Relaxed surfaces of SrK2NaCaY3Mn4O16 (P1)

Miller indices refer to the conventional cell with roughly a = 7.5 Å, b = 7.5 Å, c = 12.3 Å, alpha = 89.8°, beta = 89.8°, gamma = 90.0°. A slab's termination, or an adsorbate's site, needn't be the most stable one. Unless it was free, the lattice is the bulk crystal's, which may come from another functional.

A (001) slab (2 Ca, 4 K, 8 Mn, 2 Na, 32 O, 2 Sr and 6 Y atoms, net moment 24 μB), relaxed in r2SCAN with the first 16 atoms held:
56
Lattice="7.4555 0 0 -0.0058 7.4634 0 0 0 25.4916" pbc="T T F"
Y 4.713 2.781 11.45
Y 0.964 2.955 11.422
Y 4.704 6.736 11.443
Ca 0.967 6.474 11.494
O 6.319 1.061 11.774
O 2.661 4.585 11.848
O 3.13 1.038 11.893
O 6.742 4.568 11.889
O 1.069 2.674 13.611
O 4.685 3.132 13.642
O 4.684 6.292 13.601
O 1.075 6.682 13.729
Ca 6.687 0.973 14.006
Y 2.904 4.709 14.04
Y 2.714 0.971 14.055
Y 6.454 4.705 14.073
K 4.705 2.812 7.661
K 0.967 2.881 7.698
O 6.687 0.842 7.94
O 2.719 0.85 7.932
O 6.47 4.883 7.947
O 2.927 4.877 7.961
Sr 0.966 6.539 7.981
Na 4.704 6.601 8.046
Mn 2.829 0.982 9.671
Mn 6.575 0.983 9.695
Mn 2.863 4.73 9.709
Mn 6.534 4.73 9.69
O 4.695 0.966 9.783
O 0.968 4.72 9.801
O 2.857 2.846 9.908
O 6.544 2.859 9.882
O 2.835 6.588 10.036
O 6.563 6.578 10.034
O 0.983 0.997 10.088
O 4.702 4.751 10.129
O 4.685 0.974 15.338
O 0.97 4.694 15.448
O 2.842 2.837 15.526
O 6.574 2.832 15.534
O 2.854 6.575 15.546
O 6.564 6.581 15.538
O 0.99 0.978 15.654
O 4.698 4.711 15.719
Mn 0.986 2.85 15.819
Mn 4.697 2.815 15.794
Mn 0.985 6.558 15.799
Mn 4.696 6.598 15.813
Na 2.85 0.964 17.441
Sr 6.631 0.969 17.517
O 4.718 2.607 17.533
O 4.72 6.804 17.549
O 0.953 2.804 17.569
O 0.946 6.61 17.566
K 2.869 4.712 17.835
K 6.522 4.707 17.808

A (010) slab (4 Ca, 8 K, 16 Mn, 4 Na, 64 O, 4 Sr and 12 Y atoms, net moment 48 μB), relaxed in r2SCAN with the first 51 atoms held:
112
Lattice="7.4555 0 0 -0.0486 12.303 0 0 0 29.1064" pbc="T T F"
Y 4.658 1.26 11.74
Mn 4.595 9.256 11.747
O 2.802 2.789 11.807
O 6.49 2.822 11.82
K 4.611 4.93 11.8
O 0.86 7.473 11.751
Mn 0.882 9.217 11.786
O 2.739 9.513 11.782
O 6.472 9.502 11.78
Y 0.91 1.287 11.915
K 0.944 4.906 11.86
O 4.582 11.37 12.084
O 6.688 0.814 13.525
O 2.606 0.855 13.542
K 2.815 7.294 13.634
K 6.389 7.3 13.641
O 0.869 9.561 13.642
O 4.648 2.541 13.711
O 0.913 2.887 13.691
Mn 2.808 2.96 13.707
Mn 6.478 2.99 13.709
O 4.593 9.312 13.658
Y 6.351 10.932 13.655
Y 2.801 10.966 13.659
O 2.893 4.703 13.858
O 6.392 4.724 13.863
O 4.581 11.399 15.243
Ca 0.912 1.202 15.433
O 6.507 2.648 15.549
Sr 0.933 4.832 15.482
O 0.863 7.387 15.544
Mn 0.884 9.193 15.511
O 2.75 9.457 15.518
O 6.466 9.452 15.52
O 2.782 2.635 15.556
Na 4.606 4.841 15.604
Mn 4.594 9.19 15.554
O 0.972 11.27 15.633
Y 4.649 1.252 15.695
O 4.606 7.449 15.749
O 2.669 4.763 17.274
O 6.609 4.796 17.275
O 4.636 2.904 17.392
Mn 2.766 3.018 17.4
Mn 6.512 3.002 17.404
Na 2.756 7.357 17.371
Sr 6.511 7.361 17.379
O 0.881 9.336 17.379
O 4.578 9.685 17.379
Y 2.605 10.937 17.384
Ca 6.578 10.985 17.386
O 2.743 2.683 7.999
O 6.532 2.695 7.993
O 2.746 9.405 7.965
O 6.458 9.356 8.002
Sr 0.942 4.875 8.05
O 0.886 7.38 8.113
Mn 0.893 9.174 8.148
Ca 0.903 1.192 8.219
Mn 4.586 9.189 8.195
O 4.506 11.463 8.243
Y 4.634 1.256 8.341
O 4.578 7.454 8.304
O 0.943 11.306 8.338
Na 4.591 5.006 8.48
O 2.637 4.789 9.716
O 6.63 4.838 9.692
Mn 6.514 3.009 9.844
Y 2.664 10.991 9.767
Ca 6.534 11.009 9.777
Mn 2.757 3.007 9.853
O 4.636 2.966 9.911
Na 2.731 7.404 9.878
Sr 6.514 7.404 9.885
O 0.906 9.345 9.915
O 4.584 9.63 9.936
O 3.008 0.918 9.988
O 6.278 0.989 9.984
O 0.91 2.658 9.972
O 4.607 7.514 11.557
O 0.957 11.401 11.652
O 0.918 2.625 17.445
O 3.032 0.809 17.467
O 6.284 0.93 17.502
O 0.988 11.334 19.139
O 4.645 7.497 19.185
O 2.724 9.403 19.217
O 6.463 9.476 19.199
Y 4.653 1.253 19.285
O 2.784 2.807 19.289
O 6.493 2.856 19.301
K 4.603 4.905 19.315
Mn 0.865 9.194 19.297
Mn 4.586 9.249 19.261
Y 0.896 1.274 19.395
K 0.936 4.886 19.418
O 0.8 7.454 19.362
O 4.524 11.31 19.402
O 6.54 0.698 20.702
O 2.723 0.773 20.805
Y 2.732 10.973 20.832
Y 6.396 10.923 20.853
Mn 2.789 2.938 21.106
Mn 6.483 3.005 21.098
O 4.655 2.598 21.224
O 0.885 2.676 21.227
K 2.775 7.262 21.228
O 4.583 9.534 21.218
O 0.845 9.648 21.171
K 6.414 7.285 21.334
O 2.815 4.601 21.381
O 6.452 4.657 21.371

A (100) slab (4 Ca, 8 K, 16 Mn, 4 Na, 64 O, 4 Sr and 12 Y atoms, net moment 48 μB), relaxed in r2SCAN with the first 55 atoms held:
112
Lattice="7.4634 0 0 0.0459 12.3031 0 0 0 28.8178" pbc="T T F"
O 3.083 0.912 11.517
O 6.243 0.871 11.519
O 0.921 2.577 11.511
Mn 2.754 3.027 11.522
O 4.665 2.964 11.522
Mn 6.561 3.079 11.524
O 2.548 4.764 11.524
O 6.763 4.82 11.529
K 2.823 7.353 11.52
Na 6.628 7.427 11.518
O 0.959 9.359 11.543
Y 6.732 11.017 11.548
O 4.743 9.735 11.55
Y 2.777 11.023 11.554
O 1.056 11.354 13.157
Y 4.655 1.351 13.286
K 4.654 4.984 13.309
O 4.886 7.558 13.303
O 2.785 2.789 13.4
O 6.525 2.824 13.396
Sr 0.928 4.909 13.435
Mn 0.969 9.268 13.419
Mn 4.738 9.293 13.382
O 2.85 9.468 13.392
O 6.58 9.629 13.411
Ca 0.922 1.285 13.516
O 0.834 7.475 13.523
O 4.562 11.471 13.582
O 2.762 4.825 15.235
O 6.555 4.896 15.241
O 4.645 2.73 15.254
O 0.919 2.941 15.268
Mn 2.79 3.081 15.264
Mn 6.516 3.091 15.269
K 2.88 7.392 15.309
Sr 6.503 7.453 15.301
O 4.719 9.404 15.272
O 0.995 9.667 15.279
Y 2.949 11.011 15.261
Ca 6.467 11.082 15.266
O 2.621 0.896 15.356
O 6.63 1.014 15.365
Y 0.918 1.347 16.998
O 0.831 7.521 17.038
O 4.577 11.443 16.957
O 2.784 2.793 17.122
O 6.52 2.835 17.136
Na 0.917 4.927 17.135
Mn 0.962 9.267 17.128
O 6.584 9.656 17.141
Y 4.655 1.333 17.191
K 4.644 5.005 17.19
Mn 4.734 9.338 17.167
O 2.834 9.517 17.158
O 4.877 7.595 17.259
O 0.909 2.847 7.708
K 2.834 7.37 7.72
O 4.699 9.498 7.727
O 4.647 2.867 7.772
O 2.722 4.833 7.825
O 6.559 4.901 7.825
O 0.981 9.612 7.77
Mn 2.774 3.152 7.901
Mn 6.517 3.161 7.92
Sr 6.52 7.366 7.918
Ca 6.511 11.054 7.942
O 2.736 0.796 8.107
Y 2.846 10.994 8.113
O 6.524 0.907 8.197
Y 0.908 1.315 9.458
O 0.814 7.477 9.502
Y 4.661 1.306 9.612
Na 0.934 4.93 9.641
O 4.89 7.56 9.647
Mn 0.957 9.242 9.622
Mn 4.733 9.328 9.635
O 4.552 11.358 9.564
O 2.763 2.798 9.657
O 6.547 2.874 9.682
K 4.625 4.987 9.747
O 2.837 9.403 9.73
O 6.587 9.624 9.685
O 1.113 11.389 9.852
O 1.044 11.478 17.4
O 6.272 0.971 18.94
O 3.053 0.981 18.975
O 0.923 2.649 18.957
O 4.659 3.011 18.989
Mn 6.549 3.071 19.049
K 2.854 7.375 18.969
Na 6.567 7.449 19.034
O 0.936 9.379 19.002
O 4.734 9.677 18.992
Mn 2.763 3.04 19.056
O 2.569 4.799 19.104
O 6.731 4.843 19.103
Y 2.77 11.046 19.101
Y 6.676 11.056 19.137
O 0.998 11.471 20.46
Y 4.663 1.32 20.567
O 4.712 11.514 20.655
Ca 0.939 1.312 20.761
Sr 0.911 4.964 20.793
O 4.809 7.595 20.801
Mn 0.969 9.154 20.765
Mn 4.736 9.286 20.754
O 2.778 2.778 20.934
O 6.544 2.784 20.924
K 4.667 5.02 20.914
O 0.903 7.424 20.902
O 2.828 9.472 20.891
O 6.604 9.556 20.946

A (010) slab (4 Ca, 8 K, 16 Mn, 4 Na, 64 O, 4 Sr and 12 Y atoms, net moment 48 μB), relaxed in r2SCAN with the first 42 atoms held:
112
Lattice="7.4555 0 0 -0.0486 12.303 0 0 0 29.0449" pbc="T T F"
O 3.075 0.823 11.713
O 6.264 0.943 11.737
O 0.925 2.637 11.684
O 4.604 7.52 13.252
O 0.966 11.402 13.343
Y 4.658 1.26 13.458
O 2.802 2.789 13.525
O 6.49 2.822 13.538
K 4.611 4.93 13.518
O 0.86 7.473 13.469
Mn 0.882 9.217 13.504
Mn 4.595 9.256 13.465
O 2.739 9.513 13.5
O 6.472 9.502 13.498
Y 0.91 1.287 13.633
K 0.944 4.906 13.578
O 4.582 11.37 13.802
O 6.688 0.814 15.243
O 2.606 0.855 15.261
O 4.648 2.541 15.429
O 0.913 2.887 15.409
Mn 2.808 2.96 15.425
Mn 6.478 2.99 15.427
K 2.815 7.294 15.352
K 6.389 7.3 15.359
O 4.593 9.312 15.376
O 0.869 9.561 15.36
Y 6.351 10.932 15.373
Y 2.801 10.966 15.377
O 2.893 4.703 15.576
O 6.392 4.724 15.581
O 4.581 11.399 16.961
Ca 0.912 1.202 17.151
Sr 0.933 4.832 17.2
Mn 0.884 9.193 17.23
O 2.75 9.457 17.236
O 6.466 9.452 17.238
O 2.782 2.635 17.274
O 6.507 2.648 17.267
Na 4.606 4.841 17.322
O 0.863 7.387 17.262
Mn 4.594 9.19 17.272
K 6.406 7.321 7.696
K 2.83 7.312 7.79
O 4.616 9.575 7.846
O 4.656 2.717 7.902
O 0.907 2.822 7.858
O 0.862 9.643 7.855
O 2.826 4.705 8.027
O 6.463 4.734 8.03
Mn 2.8 2.97 8.054
Mn 6.49 3.009 8.064
O 2.825 0.827 8.197
Y 2.745 11.036 8.229
Y 6.439 10.996 8.238
O 6.464 0.772 8.284
Ca 0.911 1.253 9.673
Sr 0.931 4.866 9.665
Na 4.618 4.857 9.695
O 0.829 7.407 9.666
Mn 0.887 9.204 9.716
Mn 4.603 9.235 9.744
O 4.535 11.328 9.702
Y 4.657 1.27 9.803
O 2.77 2.751 9.833
O 6.528 2.784 9.832
O 4.657 7.472 9.802
O 2.747 9.4 9.808
O 6.477 9.467 9.849
O 0.993 11.276 9.856
O 4.64 2.944 11.631
O 2.663 4.827 11.552
O 6.623 4.853 11.563
Na 2.782 7.407 11.604
Sr 6.496 7.399 11.596
O 0.898 9.351 11.632
O 4.581 9.631 11.648
Mn 2.776 3.087 11.673
Mn 6.511 3.065 11.682
Y 2.652 10.963 11.676
Ca 6.556 11.02 11.707
Y 4.65 1.253 17.325
O 0.966 11.253 17.332
O 4.608 7.444 17.466
O 3 0.857 19.106
O 6.318 0.934 19.149
O 0.912 2.676 19.058
O 4.637 2.886 19.115
O 2.673 4.743 19.12
O 6.592 4.787 19.125
O 0.891 9.342 19.121
O 4.588 9.611 19.082
Mn 2.774 2.987 19.156
Mn 6.495 2.99 19.167
Na 2.768 7.339 19.186
Sr 6.476 7.351 19.168
Y 2.647 10.947 19.21
Ca 6.552 10.97 19.206
O 0.943 11.517 20.601
Y 4.634 1.17 20.705
Y 0.89 1.276 20.732
O 4.588 7.538 20.805
O 4.529 11.378 20.839
O 0.887 7.405 20.921
Mn 0.887 9.115 20.882
Mn 4.594 9.277 20.857
O 2.745 2.597 21.049
O 6.494 9.405 21.041
O 6.516 2.636 21.067
K 4.573 4.924 21.069
O 2.707 9.459 21.054
K 0.94 4.864 21.193

A (100) slab (4 Ca, 8 K, 16 Mn, 4 Na, 64 O, 4 Sr and 12 Y atoms, net moment 48 μB), relaxed in r2SCAN with the first 55 atoms held:
112
Lattice="7.4634 0 0 0.0459 12.3031 0 0 0 28.8792" pbc="T T F"
Y 4.655 1.351 11.564
K 4.654 4.984 11.588
O 4.886 7.558 11.581
O 2.785 2.789 11.678
O 6.525 2.824 11.675
Sr 0.928 4.909 11.713
Mn 0.969 9.268 11.697
Mn 4.738 9.293 11.66
O 2.85 9.468 11.67
O 6.58 9.629 11.689
Ca 0.922 1.285 11.794
O 0.834 7.475 11.801
O 4.562 11.471 11.861
O 4.645 2.73 13.533
O 0.919 2.941 13.546
Mn 2.79 3.081 13.543
Mn 6.516 3.091 13.547
O 2.762 4.825 13.514
O 6.555 4.896 13.519
Y 2.949 11.011 13.539
Ca 6.467 11.082 13.544
O 2.621 0.896 13.635
O 6.63 1.014 13.644
K 2.88 7.392 13.587
Sr 6.503 7.453 13.58
O 4.719 9.404 13.55
O 0.995 9.667 13.558
O 4.577 11.443 15.235
Y 0.918 1.347 15.277
O 0.831 7.521 15.316
O 2.784 2.793 15.401
O 6.52 2.835 15.414
Na 0.917 4.927 15.413
Mn 0.962 9.267 15.406
Mn 4.734 9.338 15.446
O 2.834 9.517 15.437
O 6.584 9.656 15.42
Y 4.655 1.333 15.47
K 4.644 5.005 15.469
O 4.877 7.595 15.537
O 1.029 11.49 15.701
O 0.915 2.606 17.244
O 3.077 0.942 17.251
O 6.237 0.9 17.253
O 4.659 2.993 17.256
Mn 2.748 3.056 17.256
Mn 6.555 3.109 17.258
O 2.542 4.793 17.258
O 6.757 4.849 17.263
K 2.818 7.383 17.254
Na 6.622 7.457 17.252
O 0.953 9.388 17.277
O 4.737 9.764 17.284
Y 6.727 11.046 17.282
Y 2.771 11.053 17.288
O 2.801 2.629 7.845
K 4.693 5.015 7.814
O 6.535 2.625 7.86
O 0.88 7.366 7.932
O 2.769 9.486 7.915
O 6.667 9.574 7.87
O 4.809 7.643 7.955
Mn 0.969 9.034 8.044
Mn 4.74 9.34 8.031
Y 0.945 1.417 8.06
O 4.715 11.436 8.103
Y 4.668 1.246 8.218
Na 0.92 5.099 8.177
O 0.998 11.697 8.454
O 2.592 4.76 9.71
O 6.724 4.796 9.71
Na 6.524 7.427 9.727
Y 6.696 11.027 9.722
O 3.079 0.946 9.837
O 0.928 2.635 9.835
Mn 2.787 3.016 9.756
O 4.665 2.987 9.773
Mn 6.539 3.041 9.762
K 2.896 7.353 9.795
O 0.948 9.368 9.787
O 4.739 9.655 9.827
Y 2.763 11.017 9.764
O 6.247 0.93 9.876
O 1.066 11.326 11.439
O 1.12 11.347 19.003
O 2.745 2.868 19.135
O 6.548 2.947 19.116
K 4.63 5.001 19.088
O 2.837 9.421 19.111
Y 4.643 1.362 19.195
Sr 0.92 4.915 19.206
O 4.88 7.593 19.209
Mn 0.957 9.291 19.23
Mn 4.726 9.361 19.207
O 6.581 9.66 19.153
O 4.54 11.407 19.236
Ca 0.9 1.328 19.331
O 0.802 7.482 19.362
O 6.426 1.028 20.691
Y 2.84 11.089 20.701
O 2.825 0.886 20.757
Mn 2.771 3.097 20.916
Mn 6.501 3.098 20.9
Ca 6.511 11.161 20.86
O 2.721 4.818 20.987
O 6.558 4.908 20.982
Sr 6.484 7.444 20.959
O 0.902 2.882 21.126
O 4.629 2.896 21.051
O 0.974 9.649 21.073
O 4.702 9.562 21.101
K 2.849 7.424 21.162

A (1-10) slab (4 Ca, 8 K, 16 Mn, 4 Na, 64 O, 4 Sr and 12 Y atoms, net moment 48 μB), relaxed in r2SCAN with the first 48 atoms held:
112
Lattice="10.5451 0 0 0.0668 12.303 0 0 0 26.1393" pbc="T T F"
O 5.46 0.894 11.536
O 8.016 7.533 11.542
Y 2.538 1.307 11.668
Y 7.823 1.326 11.677
O 10.559 4.864 11.725
K 7.849 4.958 11.703
K 5.296 7.335 11.739
Mn 2.683 9.226 11.748
Mn 7.972 9.268 11.706
O 0.144 0.981 11.75
Mn 5.237 3.009 11.777
Mn 10.546 3.058 11.768
Na 2.644 4.887 11.774
Sr 10.572 7.419 11.811
O 2.521 7.481 11.773
Y 5.297 11.005 11.805
Ca 10.532 11.049 11.821
O 5.097 4.746 11.929
O 2.945 11.448 11.915
O 7.996 11.444 11.978
O 6.644 9.443 13.049
O 3.931 2.559 13.064
O 9.212 2.697 13.079
O 1.323 2.795 13.084
O 6.585 2.763 13.083
O 3.999 9.341 13.078
O 9.295 9.372 13.057
O 1.391 9.616 13.061
O 2.804 4.802 14.229
O 5.215 11.329 14.156
Na 2.707 7.41 14.324
O 0.262 7.554 14.345
Y 2.812 10.999 14.281
Y 8.04 10.978 14.305
Y 0.04 1.292 14.438
Mn 7.908 3.049 14.398
Mn 2.652 3.062 14.364
O 7.872 4.793 14.403
Sr 5.303 4.884 14.426
K 8.015 7.359 14.378
Mn 5.333 9.242 14.397
Mn 0.1 9.298 14.387
O 10.392 11.403 14.354
Ca 5.346 1.259 14.478
K 0.041 4.964 14.455
O 2.417 0.853 14.58
O 7.847 0.864 14.577
O 5.306 7.449 14.561
O 6.8 2.686 7.814
O 3.908 2.454 7.862
K 5.322 4.854 7.855
O 4.172 9.475 7.942
O 6.983 9.467 7.928
O 2.54 4.623 8.75
O 10.221 11.112 8.711
O 8.221 4.783 8.833
Mn 5.572 9.145 8.861
K 2.906 7.302 8.992
O 5.647 7.475 8.998
Y 5.44 1.408 9.13
Mn 2.781 2.931 9.072
Mn 7.846 3.11 9.103
Na 7.979 7.309 9.112
O 0.073 7.498 9.171
Mn 0.064 9.321 9.158
Y 3.135 11.01 9.242
Y 7.933 11.03 9.201
Sr 0.108 4.972 9.252
O 5.291 11.548 9.28
O 2.36 0.773 9.412
O 7.904 0.876 9.437
Ca 0.013 1.042 9.411
O 1.274 2.938 10.347
O 1.502 9.728 10.289
O 3.942 2.702 10.436
O 9.3 2.841 10.363
O 6.609 2.975 10.419
O 9.227 9.568 10.417
O 6.616 9.652 10.441
O 4.055 9.43 10.532
O 1.312 2.96 15.605
O 9.298 2.767 15.693
O 6.672 2.963 15.746
O 9.264 9.405 15.691
O 6.589 9.561 15.724
O 1.384 9.779 15.679
O 3.863 2.712 15.85
O 4.066 9.484 15.752
O 0.059 0.716 16.728
Ca 5.339 11.262 16.725
Y 7.948 1.244 16.829
Y 2.244 1.265 16.84
O 7.987 11.372 16.817
O 3.046 11.499 16.883
Mn 5.279 3.048 16.997
Na 7.875 5.029 16.966
Sr 5.188 7.376 16.98
Mn 8.023 9.249 17.01
Mn 2.553 9.508 17.041
O 5.228 4.866 17.067
K 2.407 5.024 17.11
Y 10.391 10.892 17.06
O 5.641 1.191 17.216
O 10.203 4.884 17.202
O 7.624 7.563 17.223
Mn 10.269 3.213 17.299
O 2.775 7.783 17.324
O 1.127 2.812 18.157
O 8.875 2.81 18.191
K 0.056 7.46 18.237
O 9.076 9.55 18.331
O 1.391 9.879 18.269

A (110) slab (4 Ca, 8 K, 16 Mn, 4 Na, 64 O, 4 Sr and 12 Y atoms, net moment 48 μB), relaxed in r2SCAN with the first 48 atoms held:
112
Lattice="10.5534 0 0 -0.0019 12.3031 0 0 0 26.1447" pbc="T T F"
O 1.14 0.894 11.535
Y 4.052 1.35 11.65
O 3.946 7.523 11.6
O 6.42 0.906 11.692
Y 9.32 1.368 11.662
Mn 6.598 3.091 11.741
O 6.593 4.835 11.696
Na 3.946 4.93 11.737
K 9.293 5.001 11.669
Mn 1.356 3.104 11.758
K 6.618 7.402 11.825
Na 1.395 7.452 11.789
O 9.454 7.576 11.821
Mn 3.971 9.269 11.753
Mn 9.289 9.311 11.768
Y 6.69 11.021 11.83
O 9.017 11.487 11.78
O 1.491 4.845 11.899
Y 1.438 11.042 11.875
O 3.804 11.493 12.002
O 2.657 2.609 13.037
O 7.919 2.746 13.045
O 0.009 2.849 13.058
O 5.282 2.802 13.052
O 2.643 9.39 13.069
O 7.94 9.421 13.092
O 5.273 9.526 13.096
O 0.018 9.653 13.089
O 3.793 4.802 14.191
O 6.643 11.459 14.179
Mn 3.945 3.066 14.34
Ca 9.177 11.106 14.319
O 1.565 11.385 14.275
Y 6.562 1.349 14.427
Mn 9.232 3.115 14.376
Sr 1.297 4.94 14.398
O 9.274 4.921 14.379
K 6.544 5.021 14.409
K 3.983 7.392 14.376
O 1.16 7.506 14.387
Sr 9.187 7.477 14.378
Mn 1.324 9.299 14.405
Mn 6.612 9.355 14.444
Y 3.917 11.062 14.357
O 9.25 1.039 14.53
Ca 1.245 1.316 14.461
O 4.187 0.952 14.574
O 6.654 7.612 14.615
K 9.389 7.534 7.758
O 7.757 9.548 7.823
O 0.243 2.687 7.908
O -0.002 9.881 7.875
O 8.99 4.606 8.598
O 1.446 7.796 8.786
O 4.088 4.878 8.876
K 1.181 5.056 8.881
Mn 9.435 2.96 8.999
O 6.341 7.518 8.97
O 4.013 1.156 9.142
Mn 3.971 3.098 9.14
Mn 1.19 9.525 9.101
Y 9.054 10.954 9.076
Sr 3.849 7.407 9.232
Mn 6.697 9.285 9.155
O 1.687 11.447 9.183
O 9.37 0.884 9.303
Y 1.237 1.236 9.264
Sr 6.672 5.064 9.258
O 6.628 11.323 9.331
Ca 6.603 1.18 9.401
Ca 3.971 11.208 9.41
O 7.892 2.822 10.324
O 2.551 2.854 10.347
O 5.355 2.964 10.337
O 10.503 2.975 10.449
O 2.686 9.519 10.408
O 5.221 9.556 10.407
O 7.926 9.445 10.461
O 0.017 9.828 10.461
O 2.599 2.73 15.614
O 5.231 3.077 15.587
O 2.685 9.464 15.619
O 7.838 2.898 15.662
O 7.899 9.619 15.729
O 5.248 9.72 15.712
O 10.468 3 15.753
O 0.141 9.821 15.843
O 6.613 0.823 16.634
Y 9.226 1.243 16.815
O 3.868 11.705 16.777
O 0.901 0.889 16.895
Y 4.344 1.555 16.923
Y 6.605 11.064 16.947
Y 1.783 11.159 16.895
Mn 1.525 2.987 17.015
Na 9.54 4.995 17.049
Mn 9.297 9.46 16.979
O 1.416 4.727 17.071
Na 6.77 7.405 17.063
O 4.302 7.527 17.126
O 9.322 7.707 17.054
O 7.141 5.092 17.155
Mn 7.129 3.434 17.304
K 1.488 7.39 17.297
Mn 4.214 9.185 17.275
O 8.883 11.305 17.364
K 4.122 4.952 17.816
O 8.558 2.973 18.105
O 2.747 2.593 18.161
O 5.802 2.937 18.164
O 5.597 9.531 18.223
O 2.824 9.571 18.173

A (201) slab (6 Ca, 12 K, 24 Mn, 6 Na, 96 O, 6 Sr and 18 Y atoms, net moment 72 μB), relaxed in r2SCAN with the first 75 atoms held:
168
Lattice="7.4634 0 0 0.0976 25.6826 0 0 0 27.2532" pbc="T T F"
O 4.883 6.392 11.502
O 0.886 19.135 11.464
O 0.921 1.122 11.688
O 4.697 14.091 11.743
Mn 2.754 1.55 11.829
O 4.665 1.489 11.811
Mn 6.561 1.599 11.846
O 0.971 14.289 11.817
Mn 0.968 8.029 11.862
Mn 4.74 8.087 11.921
Mn 2.842 14.425 11.855
Mn 6.568 14.433 11.862
Mn 1.021 20.88 11.885
Mn 4.79 20.916 11.857
O 2.901 21.08 11.917
O 2.84 8.26 11.964
O 6.59 8.398 11.988
O 6.631 21.228 11.982
O 1.108 22.952 12.24
O 2.548 3.211 12.336
O 4.583 10.161 12.33
O 2.813 16.102 12.333
O 6.763 3.263 12.356
O 6.607 16.169 12.359
O 4.614 22.941 12.681
O 1.035 10.071 12.79
Y 0.969 12.262 13.011
Y 4.752 25.116 13.031
K 2.823 5.69 13.084
Na 6.628 5.762 13.103
K 2.932 18.537 13.149
Y 4.707 12.192 13.191
Sr 6.555 18.597 13.159
Ca 1.019 24.986 13.232
O 2.836 13.609 13.549
O 2.785 0.777 13.557
O 6.525 0.812 13.564
O 6.572 13.646 13.574
O 0.959 7.603 13.687
O 4.771 20.473 13.697
O 4.743 7.96 13.804
O 1.047 20.723 13.781
K 4.654 2.903 14.108
Sr 0.928 2.795 14.206
Y 2.777 9.193 14.181
Y 6.732 9.188 14.173
Na 0.969 15.648 14.181
Y 3 22.014 14.153
Ca 6.519 22.081 14.179
K 4.696 15.706 14.256
O 4.886 5.369 14.849
O 3.129 11.301 14.783
O 6.288 11.261 14.772
O 0.882 18.159 14.841
O 2.719 24.081 14.88
O 6.727 24.191 14.923
O 0.834 5.225 15.035
O 4.929 18.165 15.073
O 4.645 0.182 15.315
O 0.967 12.896 15.259
O 0.919 0.38 15.389
Mn 2.79 0.515 15.426
Mn 6.516 0.523 15.434
Mn 4.738 7.006 15.428
Mn 2.8 13.323 15.401
O 4.711 13.263 15.382
Mn 6.607 13.373 15.418
Mn 1.014 19.803 15.434
Mn 0.969 6.971 15.456
O 2.85 7.171 15.489
Mn 4.785 19.86 15.492
O 2.886 20.033 15.535
O 6.58 7.319 15.553
O 6.636 20.171 15.559
O 1.056 9.043 15.811
O 1.126 2.315 7.943
O 0.983 15.189 8.042
O 4.708 15.152 8.03
O 6.361 0.743 8.084
O 4.312 2.486 8.104
Mn 6.606 15.737 8.208
Mn 6.479 2.697 8.269
Mn 2.831 15.616 8.257
Mn 2.665 2.866 8.517
O 6.533 4.437 8.681
O 2.724 17.22 8.804
O 6.726 17.341 8.835
O 2.531 4.368 9.149
K 2.99 19.772 9.342
O 4.556 11.296 9.364
Y 0.647 0.414 9.458
K 2.786 6.874 9.481
O 1.133 24.026 9.47
Y 4.765 0.628 9.655
Sr 6.486 6.732 9.672
Y 4.74 13.35 9.662
Ca 0.95 13.368 9.767
Na 6.734 19.657 9.77
O 2.69 1.693 9.865
O 2.85 14.626 9.9
O 6.579 14.712 9.966
O 6.5 2.11 10.07
O 4.735 8.592 10.115
O 0.997 21.403 10.113
O 1.016 8.959 10.183
O 4.809 21.902 10.184
K 4.718 16.841 10.524
Y 3.068 10.187 10.627
Ca 6.354 10.228 10.572
Sr 0.973 16.804 10.608
Y 6.904 23.005 10.574
Na 0.785 3.964 10.713
Y 2.772 23.059 10.694
K 4.684 3.985 10.758
O 6.376 25.199 10.964
O 3.339 25.168 11.124
O 0.814 6.379 11.225
O 2.59 12.3 11.243
O 6.701 12.408 11.248
O 4.928 19.275 11.24
O 2.77 2.247 15.824
O 2.569 15.026 15.849
O 6.549 2.325 15.885
O 4.587 21.887 15.851
O 6.818 15.056 15.956
O 4.747 9.019 16.251
O 1.12 21.687 16.314
K 2.877 17.424 16.486
Na 6.762 17.438 16.461
Y 4.529 11.235 16.621
K 2.965 4.588 16.673
Sr 6.406 4.575 16.698
Y 1.007 24.031 16.736
Ca 1.158 11.154 16.752
Y 4.811 23.968 16.769
O 2.802 12.807 17.145
O 2.846 25.636 17.123
O 4.776 6.469 17.229
O 6.594 12.589 17.169
O 0.831 19.039 17.191
O 6.647 25.641 17.157
Na 0.929 1.642 17.412
O 1.022 6.871 17.396
O 4.791 19.793 17.432
Y 2.836 21.18 17.648
Y 3.091 8.209 17.712
Sr 0.997 14.599 17.658
Ca 6.427 8.029 17.772
K 4.751 14.591 17.792
Y 6.899 20.973 17.807
O 6.586 23.026 17.776
O 2.913 10.268 17.861
O 2.98 23.19 17.869
K 4.627 1.685 18.003
O 5.147 17.133 18.128
O 0.908 4.218 18.254
O 1.108 16.941 18.727
O 4.862 4.353 18.764
Mn 1.018 5.769 18.816
Mn 4.821 18.609 18.757
Mn 1.392 18.664 18.847
Mn 4.634 6.042 19.114
O 1.214 20.489 19.125
O 2.618 6.236 19.297
O 4.71 7.876 19.262
O 3.186 18.801 19.282
O 6.978 6.294 19.379
O 6.089 19.29 19.544
